Relaxed surfaces of Tl2MgNiAl10F36 (P3m1)

Miller indices refer to the conventional cell with roughly a = 6.9 Å, c = 17.1 Å. A slab's termination, or an adsorbate's site, needn't be the most stable one. Unless it was free, the lattice is the bulk crystal's, which may come from another functional.

A (10-12) slab (30 Al, 108 F, 3 Mg, 3 Ni and 6 Tl atoms, net moment 6 μB), relaxed in r2SCAN with the first 62 atoms held:
150
Lattice="6.8755 0 0 0 20.8364 0 0 0 29.2011" pbc="T T F"
Al 0 12.891 11.379
F 3.438 17.441 11.521
F 0 5.815 11.918
F 2.14 19.531 12.086
F 4.736 19.531 12.086
Al 1.718 5.312 12.154
Al 5.157 5.312 12.154
F 1.299 11.941 12.229
F 5.577 11.941 12.229
F 3.438 4.813 12.388
F 0 14.027 12.788
Al 3.438 18.572 12.932
F 2.008 6.851 13.022
F 4.868 6.851 13.022
Ni 3.438 8.243 12.986
F 2.047 9.664 12.997
F 4.828 9.664 12.997
F 0 2.377 13.302
F 3.438 11.739 13.62
F 1.276 4.552 13.731
F 5.6 4.552 13.731
F 2.156 17.58 13.749
F 4.72 17.58 13.749
Al 1.723 11.185 13.829
Al 5.152 11.185 13.829
F 0 10.656 14.075
F 3.438 19.748 14.243
Tl 0 20.545 14.298
Al 0 3.611 14.596
F 1.284 12.756 14.614
F 5.591 12.756 14.614
Al 0 14.031 14.598
F 1.282 15.307 14.585
F 5.594 15.307 14.585
Tl 0 7.516 14.898
F 3.438 8.287 14.973
F 0 17.413 15.127
F 2.158 10.473 15.439
F 4.717 10.473 15.439
Al 1.725 16.877 15.367
Al 5.151 16.877 15.367
F 1.273 2.67 15.465
F 5.602 2.67 15.465
F 3.438 16.311 15.572
F 0 4.863 15.876
F 2.028 0.369 16.185
F 4.847 0.369 16.185
F 2.074 18.398 16.18
F 4.801 18.398 16.18
Mg 3.438 19.819 16.211
Al 3.438 9.488 16.265
F 0 14.038 16.407
F 3.438 2.412 16.804
Al 1.719 1.909 17.04
Al 5.156 1.909 17.04
F 1.298 16.128 16.972
F 5.578 16.128 16.972
F 2.139 8.538 17.115
F 4.736 8.538 17.115
F 0 1.41 17.274
F 3.438 10.624 17.674
Al 0 15.169 17.818
F 0.989 8.26 6.287
F 6.87 1.411 6.642
F 1.875 15.441 7.205
Al 0.985 8.959 7.756
F 1.815 10.461 7.932
F 1.321 13.125 7.969
F 3.609 17.358 7.975
F 6.367 9.781 8.092
Al 0.001 1.024 8.219
Ni 0.16 11.711 8.213
F 5.468 12.947 8.2
F 3.274 5.841 8.422
Al 1.617 14.745 8.69
F 6.656 15.115 8.662
F 1.347 0.116 8.769
F 5.546 0.094 8.773
F 4.234 8.223 8.766
F 3.397 14.111 8.915
F 1.64 7.968 8.975
Al 5.094 14.473 9.099
F 6.873 2.377 9.248
Tl 3.409 3.547 9.273
Al 3.43 17.365 9.634
Al 3.328 7.062 9.654
F 2.078 16.133 9.742
F 2.158 18.7 9.699
F 4.676 16.023 9.833
F 4.761 18.667 9.761
Tl 4.012 10.546 9.868
F 6.851 11.588 10.125
F 3.45 20.801 10.228
F 1.147 13.846 10.383
Al 1.754 20.23 10.472
Al 5.145 20.217 10.478
F 2.12 6.055 10.581
F 4.665 6.119 10.568
F 5.475 13.752 10.641
F 0.016 19.739 10.617
F 3.281 8.246 11.016
F 1.35 0.965 11.179
F 5.544 0.955 11.184
Mg 6.874 2.391 11.323
F 1.403 3.765 11.296
F 5.474 3.786 11.274
F 5.454 3.433 17.933
F 1.421 3.456 17.909
Ni 6.873 4.832 17.881
F 1.375 6.258 17.99
F 5.512 6.265 17.987
F 3.275 19.829 18.152
F 4.671 1.099 18.627
F 2.126 1.171 18.621
F 0.012 8.304 18.576
F 5.477 14.301 18.557
Al 1.753 7.831 18.721
Al 5.14 7.841 18.716
F 1.153 14.208 18.794
F 3.447 7.263 18.972
F 6.84 16.454 19.083
Tl 3.939 17.476 19.245
F 4.759 9.39 19.439
F 4.686 12.028 19.386
Al 3.34 0.142 19.537
F 2.15 9.362 19.496
F 2.087 11.936 19.472
Al 3.427 10.695 19.57
Tl 3.408 3.657 19.929
F 6.872 4.82 19.968
Al 5.106 13.585 20.105
F 1.661 20.079 20.233
F 3.411 13.958 20.27
F 1.344 7.095 20.414
F 5.545 7.114 20.412
F 4.249 19.789 20.393
F 6.672 12.952 20.54
Al 1.635 13.341 20.517
F 3.301 1.347 20.782
Al -0.001 6.192 20.975
F 5.483 15.105 21.008
Mg 0.14 16.344 20.968
F 3.598 10.684 21.23
F 1.337 14.971 21.181
F 1.901 17.578 21.241
F 6.473 18.24 21.256
Al 1.105 19.077 21.495
F 1.895 12.653 22.006
F 6.871 5.823 22.557
F 1.194 19.77 22.964

A (11-20) slab (30 Al, 108 F, 3 Mg, 3 Ni and 6 Tl atoms, net moment 6 μB), relaxed in r2SCAN with the first 64 atoms held:
150
Lattice="11.9087 0 0 0 17.0979 0 0 0 25.5871" pbc="T T F"
F 1.198 4.489 10.719
F 10.727 12.6 10.747
F 2.799 6.795 10.765
F 9.098 10.307 10.786
Al 0.996 2.776 11.069
Al 6.95 2.776 11.081
Al 2.977 8.547 11.074
Al 8.931 8.547 11.075
Al 4.959 14.324 11.079
Al 10.914 14.324 11.07
F 7.152 4.489 11.43
F 8.753 6.795 11.384
F 3.144 10.307 11.364
F 4.772 12.6 11.403
F 0.74 1.04 11.512
F 8.679 2.428 11.511
F 11.159 3.078 11.496
F 4.705 8.272 11.52
F 7.203 8.825 11.518
F 0.75 14.03 11.495
F 3.231 14.659 11.514
F 11.167 16.061 11.509
Al 0 0.001 12.794
F 10.428 1.04 12.794
F 6.459 2.428 12.794
Al 9.917 2.776 12.794
F 1.499 3.078 12.794
F 9.514 4.489 12.794
Tl 3.97 5.174 12.794
Mg 7.939 5.673 12.794
F 6.312 6.795 12.794
F 2.5 8.272 12.794
Al 5.955 8.547 12.794
F 9.412 8.825 12.794
F 5.621 10.307 12.794
Ni 3.97 11.428 12.794
Tl 7.939 11.924 12.794
F 2.364 12.6 12.794
F 10.409 14.03 12.794
Al 1.99 14.324 12.794
F 5.447 14.659 12.794
F 1.483 16.061 12.794
F 0.74 1.04 14.075
F 8.679 2.428 14.076
F 11.159 3.078 14.092
F 4.705 8.272 14.067
F 7.203 8.825 14.069
F 0.75 14.03 14.092
F 3.231 14.659 14.073
F 11.167 16.061 14.078
F 7.152 4.489 14.157
F 8.753 6.795 14.203
F 3.144 10.307 14.223
F 4.772 12.6 14.184
Al 0.996 2.776 14.518
Al 6.95 2.776 14.506
Al 2.977 8.547 14.513
Al 8.931 8.547 14.512
Al 4.959 14.324 14.508
Al 10.914 14.324 14.517
F 2.799 6.795 14.822
F 9.098 10.307 14.801
F 10.727 12.6 14.841
F 1.198 4.489 14.868
F 3.728 9.125 6.549
F 0.516 2.126 6.579
F 4.142 14.15 6.554
Al 0.22 3.172 7.801
Al 2.931 8.418 7.784
Al 5.078 14.586 7.804
F 3.415 2.678 7.94
F 10.59 3.799 7.878
F 1.259 4.514 7.935
F 2.874 6.743 7.881
F 1.327 8.997 7.948
F 10.754 8.273 7.978
F 6.641 13.964 7.981
F 9.102 14.593 7.987
F 5.319 16.264 8.085
Tl 9.175 6.162 8.458
Tl 1.34 12.748 9.112
Al 11.86 8.561 9.249
F 11.486 10.421 9.192
F 4.805 1.199 9.289
F 0.504 2.398 9.346
F 0.51 6.878 9.257
F 3.584 8.834 9.32
F 4.361 14.081 9.297
Al 8.063 14.321 9.253
F 7.428 16.13 9.295
F 7.096 2.715 9.367
Mg 2.012 5.638 9.352
F 8.453 8.377 9.405
F 8.327 12.534 9.365
F 11.504 14.495 9.43
Al 3.979 2.866 9.492
Ni 9.876 11.409 9.478
Al 6.032 0.037 9.624
F 3.668 4.58 9.578
F 1.298 8.905 10.467
F 6.657 14.089 10.506
F 2.692 2.342 10.585
F 10.713 8.366 10.615
F 9.158 14.627 10.647
F 5.101 16.057 10.648
F 5.121 3.046 10.834
F 6.735 0.877 10.936
F 6.735 0.877 14.651
F 5.121 3.046 14.753
F 9.158 14.627 14.94
F 5.101 16.057 14.939
F 2.692 2.342 15.002
F 10.713 8.366 14.973
F 1.298 8.905 15.12
F 6.657 14.089 15.081
Al 6.032 0.037 15.963
F 3.668 4.58 16.009
Al 3.979 2.866 16.096
Ni 9.876 11.409 16.109
F 0.504 2.398 16.241
F 7.096 2.715 16.22
Mg 2.012 5.638 16.235
F 8.453 8.377 16.182
F 8.327 12.534 16.222
F 11.504 14.495 16.157
F 4.805 1.199 16.298
F 0.51 6.878 16.33
Al 11.86 8.561 16.338
F 3.584 8.834 16.267
F 4.361 14.081 16.29
Al 8.063 14.321 16.334
F 7.428 16.13 16.292
F 11.486 10.421 16.395
Tl 1.34 12.748 16.475
Tl 9.175 6.162 17.129
F 5.319 16.264 17.502
F 3.415 2.678 17.648
F 10.754 8.273 17.609
F 1.327 8.997 17.64
F 6.641 13.964 17.606
F 9.102 14.593 17.6
F 10.59 3.799 17.709
F 1.259 4.514 17.652
F 2.874 6.743 17.706
Al 0.22 3.172 17.786
Al 2.931 8.418 17.803
Al 5.078 14.586 17.783
F 0.516 2.126 19.008
F 3.728 9.125 19.038
F 4.142 14.15 19.034

A (02-21) slab (40 Al, 144 F, 4 Mg, 4 Ni and 8 Tl atoms, net moment 8 μB), relaxed in r2SCAN with the first 80 atoms held:
200
Lattice="6.8755 0 0 -3.4377 34.7103 0 0 0 26.1764" pbc="T T F"
F 2.153 0.128 11.254
F 4.722 0.128 11.254
F 3.438 10.144 11.291
F 1.43 11.657 11.346
F 5.446 11.657 11.346
F 0 21.663 11.274
F -2.074 23.104 11.329
F 2.074 23.104 11.329
F 3.438 33.416 11.264
Tl 0 6.46 11.413
F 3.438 2.3 11.625
F 0 14.051 11.721
Al 3.438 4.098 11.832
Al 1.719 9.953 11.812
Al 5.156 9.953 11.812
Al 0 15.813 11.794
Al -1.725 21.451 11.821
Al 1.725 21.451 11.821
F 3.438 25.52 11.761
Al 3.438 27.308 11.812
F 3.438 29.098 11.839
Al -1.723 33.17 11.802
Al 1.723 33.17 11.802
F 3.438 5.855 11.935
F 0 17.612 11.995
Tl 3.438 13.45 12.211
F 2.028 8.257 12.289
F 4.847 8.257 12.289
F 0 9.763 12.33
F -2.047 31.503 12.281
F 2.047 31.503 12.281
F 0 32.967 12.349
F -1.282 19.785 12.371
F 1.282 19.785 12.371
F 3.438 21.193 12.365
F 2.156 3.968 13.11
F 4.72 3.968 13.11
F -1.299 15.736 13.066
F 1.299 15.736 13.066
F -2.165 27.251 13.091
F 2.165 27.251 13.091
Mg 3.438 7.291 13.283
Al 0 18.888 13.278
Ni 3.438 30.487 13.273
F -2.158 33.797 13.447
F 2.158 33.797 13.447
F 2.162 10.523 13.468
F 4.714 10.523 13.468
F -1.298 22.049 13.489
F 1.298 22.049 13.489
F 0 4.819 14.207
F 3.438 16.572 14.197
F -1.284 17.993 14.187
F 1.284 17.993 14.187
F 0 28.01 14.224
F 2.074 6.26 14.262
F 4.801 6.26 14.262
Tl 3.438 24.326 14.346
F -2.008 29.523 14.279
F 2.008 29.523 14.279
F 0 20.166 14.558
F 3.438 8.676 14.694
Al 3.438 10.464 14.745
Al 1.723 16.325 14.735
Al 5.152 16.325 14.735
Al -1.718 27.819 14.746
Al 1.718 27.819 14.746
F 3.438 31.916 14.655
Al 3.438 33.679 14.727
Al 1.725 4.606 14.754
Al 5.151 4.606 14.754
F 3.438 12.254 14.772
Al 0 21.963 14.765
F 0 0.767 14.928
F 0 23.72 14.868
Tl 0 31.316 15.144
F 2.047 14.659 15.214
F 4.828 14.659 15.214
F -1.409 26.123 15.222
F 1.409 26.123 15.222
F 2.114 14.969 7.147
F 1.357 3.024 7.203
F 1.25 26.102 7.251
F 5.654 9.188 7.544
F 4.522 21.262 7.534
F 1.057 8.276 7.827
Mg 0.197 6.549 7.88
F -1.154 31.557 7.865
F 1.203 31.585 7.885
F 5.766 4.989 8.019
Ni 0.058 29.9 8
Tl 0.388 23.767 8.065
F -1.268 28.392 8.084
F -0.261 15.504 8.24
F 3.556 27.052 8.249
F 1.466 28.548 8.196
F 3.623 3.761 8.306
F 1.507 5.3 8.406
F 4.605 16.977 8.366
F 1.839 17.113 8.431
F 3.221 19.377 8.405
Al 1.811 3.559 8.731
Al 1.519 15.201 8.687
Al 1.776 26.851 8.732
Al -0.122 9.296 8.829
F 0.119 11.085 8.839
Al 3.595 21.1 8.919
Al 5.238 3.631 9.005
F 3.221 22.803 8.957
Al -1.69 26.932 8.983
Al 0.002 32.328 9.043
F 0.028 34.191 8.999
Al 5.081 15.289 9.067
Al 3.244 17.791 9.078
F -1.958 25.201 9.165
F 2.253 1.848 9.347
F -0.629 7.408 9.305
F 1.291 13.598 9.275
F 5.314 13.624 9.317
F 0.028 26.683 9.332
F 4.792 1.897 9.396
F 0.05 3.274 9.375
F 3.333 15.24 9.371
F 2.119 25.19 9.378
Tl 3.404 30.609 9.614
F 0.001 30.564 9.776
F 5.532 9.51 10.149
F 2.213 20.86 10.092
F -1.384 32.579 10.143
F 1.187 9.286 10.175
F 4.783 20.81 10.153
F 1.387 32.569 10.155
Al 3.454 0.99 10.31
Ni -0.018 12.483 10.257
F 1.129 15.884 10.384
Mg 3.45 24.16 10.387
F 2.256 27.428 10.403
F 2.239 4.114 10.455
F 4.822 4.249 10.577
F -1.375 15.979 10.591
F -2.097 27.459 10.564
F 3.396 17.963 10.692
F 3.44 27.601 15.202
F 1.318 2.924 15.313
F 5.634 2.951 15.315
F 3.444 4.317 15.296
F 0 16.147 15.293
F -1.33 21.765 15.942
F -2.094 33.54 15.936
F 2.142 10.417 16.023
F 4.73 10.418 16.027
F 1.276 21.802 16.052
F 2.131 33.579 16.054
Al 0.046 2.087 16.225
Ni 3.436 13.638 16.255
Mg -0.04 25.23 16.324
F 1.238 5.225 16.376
F 5.653 5.236 16.381
F 2.21 16.97 16.353
F 4.672 16.978 16.353
F -1.373 28.397 16.406
F 1.38 28.37 16.415
F 3.401 22.695 16.917
F 0.021 34.52 16.994
F 5.6 1.276 17.128
F 1.325 1.147 17.154
F -1.478 24.122 17.204
F 1.426 24.266 17.165
F 1.979 12.705 17.301
F 4.891 12.708 17.305
F 0.028 30.224 17.254
F -0.002 11.306 17.449
Al -1.756 22.427 17.534
F -0.035 26.7 17.542
Al -1.693 34.153 17.539
F 0.067 3.322 17.568
Al 1.752 10.988 17.625
Al 5.119 10.991 17.629
Al 1.7 22.636 17.627
Al 0.004 28.49 17.588
Al 1.724 34.373 17.644
Al 0.005 5.096 17.73
F 3.42 15.025 17.678
Al 3.453 16.752 17.719
F -0.024 22.342 18.055
F 3.451 34.007 18.058
F 3.435 11.039 18.269
F 1.492 9.603 18.539
F 5.381 9.611 18.549
Tl 0.04 15.809 18.525
F 4.678 21.192 18.531
Tl 3.451 7.211 18.635
F -1.186 32.98 18.567
F 1.256 5.649 18.744
F 5.603 5.525 18.772
F 4.747 17.085 18.782
F 2.181 17.176 18.772
F 2.245 22.287 19.137
F 0.028 28.592 19.231
F 1.223 34.306 19.205

A (0001) slab (10 Al, 36 F, 1 Mg, 1 Ni and 2 Tl atoms, net moment 1.3 μB), relaxed in r2SCAN with the first 21 atoms held:
50
Lattice="6.8755 0 0 -3.4377 5.9543 0 0 0 31.0021" pbc="T T F"
Al 0 0 12.375
F 1.282 0.74 13.414
F 5.594 0.74 13.414
F 3.438 4.474 13.414
F 3.438 0.504 14.802
F 2.156 2.725 14.802
F 4.72 2.725 14.802
Al 1.725 0.996 15.149
Al 5.151 0.996 15.149
Al 3.438 3.963 15.149
F 0 1.499 15.452
F -2.14 5.205 15.452
F 2.14 5.205 15.452
F 2.074 1.198 16.863
F 4.801 1.198 16.863
F 3.438 3.559 16.863
Tl 0 3.97 17.548
Mg 3.438 1.985 18.046
F 3.438 0.357 19.169
F 2.028 2.799 19.169
F 4.847 2.799 19.169
Tl 4.472 2.582 7.342
F -0.091 2.321 7.904
F -1.473 4.715 7.904
F 1.49 4.83 7.876
F 1.316 0.76 9.351
F 5.577 0.782 9.408
F 3.466 4.439 9.408
Al 0.04 2.003 9.623
Al -1.683 4.987 9.623
Al 1.721 4.963 9.561
F -1.262 3.241 9.99
F 1.291 3.24 9.953
F 0.013 5.452 9.953
F 0.03 1.504 11.388
F -2.12 5.228 11.388
F 2.157 5.215 11.364
F -0.006 2.509 20.719
F -1.268 4.694 20.719
F 1.252 4.692 20.772
Al 3.424 0.031 20.908
Al 1.739 2.95 20.908
Al 5.127 2.96 20.907
F 2.125 1.227 21.144
F 4.717 1.239 21.181
F 3.431 3.465 21.181
F 1.516 3.028 22.728
F -1.496 3.106 22.716
F -0.058 5.753 22.728
Ni 0.029 3.987 23.325

A (01-15) slab (40 Al, 144 F, 4 Mg, 4 Ni and 8 Tl atoms, net moment 8 μB), relaxed in r2SCAN with the first 76 atoms held:
200
Lattice="6.8755 0 0 -3.4377 34.3321 0 0 0 26.2614" pbc="T T F"
F 1.273 0.04 11.243
F 5.602 0.04 11.243
F 2.139 11.5 11.184
F 4.736 11.5 11.184
F 0 12.904 11.265
Tl 0 28.303 11.329
F 3.438 1.396 11.384
F -1.282 22.851 11.365
F 1.282 22.851 11.365
F 3.438 24.239 11.412
F 3.438 9.389 11.621
F 0 20.644 11.698
F 3.438 32.243 11.723
Ni 3.438 7.413 11.837
Al 1.714 13.16 11.798
Al 5.161 13.16 11.798
Al 1.719 1.675 11.864
Al 5.156 1.675 11.864
Al 0 18.842 11.862
Al -1.713 24.524 11.925
Al 1.713 24.524 11.925
Mg 3.438 30.273 11.886
F 3.438 5.422 11.987
F 0 17.04 12.023
F 3.438 28.318 12.128
F 0 1.952 12.341
F 3.438 13.451 12.304
Tl 0 9.381 12.395
F -1.279 14.826 12.368
F 1.279 14.826 12.368
F 2.162 3.313 12.484
F 4.714 3.313 12.484
F 0 24.777 12.471
F -2.14 26.188 12.532
F 2.14 26.188 12.532
F -1.284 18.969 13.131
F 1.284 18.969 13.131
F 2.008 7.57 13.221
F 4.868 7.57 13.221
Al 3.438 4.256 13.346
Al 0 15.735 13.277
F -2.074 30.366 13.304
F 2.074 30.366 13.304
F 1.391 12.463 13.386
F 5.485 12.463 13.386
Al 3.438 27.115 13.413
F 2.028 0.957 13.472
F 4.847 0.957 13.472
F -2.156 23.882 13.557
F 2.156 23.882 13.557
F -1.299 16.664 14.149
F 1.299 16.664 14.149
F 2.165 5.203 14.208
F 4.711 5.203 14.208
F 3.438 18.067 14.23
F 0 6.56 14.349
F -2.156 28.015 14.331
F 2.156 28.015 14.331
Tl 3.438 33.467 14.295
F 0 29.402 14.377
F 0 14.552 14.586
F 3.438 3.074 14.688
F 3.438 25.807 14.663
Al 1.718 6.839 14.829
Al 5.157 6.839 14.829
Ni 0 12.576 14.802
Al -1.723 18.323 14.764
Al 1.723 18.323 14.764
Al 3.438 24.006 14.827
Mg 3.438 1.104 14.851
Al -1.725 29.687 14.891
Al 1.725 29.687 14.891
F 0 10.586 14.953
F 3.438 22.203 14.988
F 0 33.481 15.094
F 0 18.615 15.27
F 0.152 5.141 5.966
F 0.301 28.052 6.065
Tl 2.439 22.872 6.977
F 5.52 8.435 7.197
F 1.498 31.739 7.206
F 3.473 13.546 7.294
F 4.715 20.003 7.407
F 2.071 20.091 7.405
F 1.232 24.849 7.487
Al -0.109 5.141 7.578
Al 0.043 28.005 7.688
F 5.749 3.629 7.776
F -1.005 26.578 7.797
F 1.092 6.602 7.942
F 1.304 29.321 8.05
F 5.532 6.138 8.339
F 3.302 7.667 8.348
F -1.209 29.216 8.254
F 3.62 30.646 8.275
F -0.008 19.082 8.449
F 2.034 17.621 8.536
F 4.836 17.593 8.578
Al 1.783 30.93 8.644
F 0.949 4.24 8.652
Al 5.108 7.977 8.741
Al 3.432 13.677 8.928
F 3.41 15.465 8.856
Al -1.678 19.435 8.89
Al 1.658 19.44 8.891
Mg 0.067 25.241 8.898
Ni 0.029 2.404 8.979
Al 1.665 7.882 8.996
Al -1.698 30.764 9.034
F 0.003 0.451 9.064
F 3.397 11.862 9.097
F -0.047 23.196 9.159
F 0.722 27.298 9.169
F -0.022 31.192 9.203
F -0.016 8.308 9.351
F 2.109 9.578 9.413
F 4.666 9.641 9.386
Al 3.421 17.123 9.417
Tl 3.544 4.313 9.478
F -2.124 32.477 9.479
F 2.202 32.532 9.484
F 3.421 19.265 9.569
F -1.319 21.031 9.607
F 1.311 21.054 9.599
F 2.102 13.772 10.125
F 4.762 13.767 10.12
F 1.484 2.365 10.244
F 5.464 2.479 10.274
Al 3.432 10.549 10.295
F 2.126 30.199 10.32
Al 3.443 33.44 10.317
F 4.784 7.313 10.377
Al -0.012 21.993 10.422
F 1.362 25.184 10.375
F -1.314 25.256 10.368
F 1.953 7.129 10.511
F -1.272 18.744 10.605
F 1.259 18.747 10.595
F -1.972 30.092 10.595
F 3.403 16.849 11.046
Tl 3.408 14.659 14.994
F 3.432 7.168 15.278
F 4.727 19.996 15.336
F 5.565 8.501 15.444
F 2.159 19.986 15.359
F 3.437 29.963 15.43
F 1.228 8.477 15.473
F -1.317 31.367 15.459
F 1.312 31.366 15.461
F 5.315 12.828 15.986
F -2.131 24.182 16.112
F 2.141 24.181 16.116
F 1.975 1.221 16.225
F 4.888 1.223 16.248
Al 3.449 20.867 16.202
Al -0.063 9.403 16.342
F 1.444 12.857 16.261
F 2.097 17.591 16.346
F 1.419 6.146 16.447
F 5.446 6.142 16.437
F 4.764 17.613 16.354
Al -0.004 32.192 16.36
F -1.37 29.052 16.548
F 1.368 29.053 16.549
F -2.112 21.839 17.135
F 1.221 10.311 17.233
F 5.528 10.424 17.177
F 3.375 11.593 17.226
F 2.138 21.834 17.151
F 0.009 23.603 17.269
F -1.31 33.104 17.329
F 1.297 33.096 17.339
F 6.869 0.016 17.432
F -0.006 30.876 17.537
Al 5.064 12.129 17.554
F 3.472 19.781 17.572
F -0.003 27.179 17.627
Al 5.132 0.442 17.743
Al 1.728 0.455 17.726
Mg -0.01 6.305 17.652
F -0.093 8.217 17.676
Al 1.655 11.926 17.747
Al -1.749 23.453 17.658
Al 1.768 23.452 17.663
Al -0.001 28.878 17.677
Ni 3.418 17.843 17.77
F -0.107 12.285 18.099
F 3.448 23.927 18.156
F 3.426 0.6 18.272
F 4.541 13.396 18.498
F 1.306 1.441 19.035
F 5.553 1.364 19.095
F -0.011 5.132 19.055
F 2.074 12.157 19.325
F -1.379 23.217 19.307
F 1.398 23.234 19.313
F 0.003 29.142 19.316
F 3.04 17.72 19.492
Tl -0.013 3.135 20.422
Tl 0.023 21.731 20.688
